Relaxed crystal structures

ZrPo2 (P-3m1), relaxed in r2SCAN+D4:
{"group": "P-3m1", "cell": {"a": 4.063, "c": 7.084}, "sites": [["Zr", "1a", 0, 0, 0], ["Po", "2d", "1/3", "2/3", 0.2632]]}

HfPo2 (P-3m1), relaxed in r2SCAN+D4:
{"group": "P-3m1", "cell": {"a": 4.061, "c": 7.107}, "sites": [["Hf", "1a", 0, 0, 0], ["Po", "2d", "1/3", "2/3", 0.2581]]}

PaPo2 (P-3m1), relaxed in r2SCAN+D4:
{"group": "P-3m1", "cell": {"a": 4.494, "c": 7.097}, "sites": [["Pa", "1a", 0, 0, 0], ["Po", "2d", "1/3", "2/3", 0.2607]]}

HfPo2 (P-3m1), relaxed in r2SCAN+rVV10:
{"group": "P-3m1", "cell": {"a": 4.045, "c": 7.011}, "sites": [["Hf", "1a", 0, 0, 0], ["Po", "2d", "1/3", "2/3", 0.2622]]}

HfPo2 (P63mc), relaxed in r2SCAN+D4:
{"group": "P6_3mc", "cell": {"a": 4.058, "c": 14.38}, "sites": [["Hf", "2b", "1/3", "2/3", 0], ["Po", "2a", 0, 0, 0.1279], ["Po", "2b", "1/3", "2/3", 0.3725]]}

HfPo2 (Immm), relaxed in r2SCAN+D4:
{"group": "Immm", "cell": {"a": 4.007, "b": 6.521, "c": 13.476}, "sites": [["Hf", "4i", 0, 0, 0.3744], ["Po", "4g", 0, 0.2518, 0], ["Po", "4j", 0.5, 0, 0.2104]]}
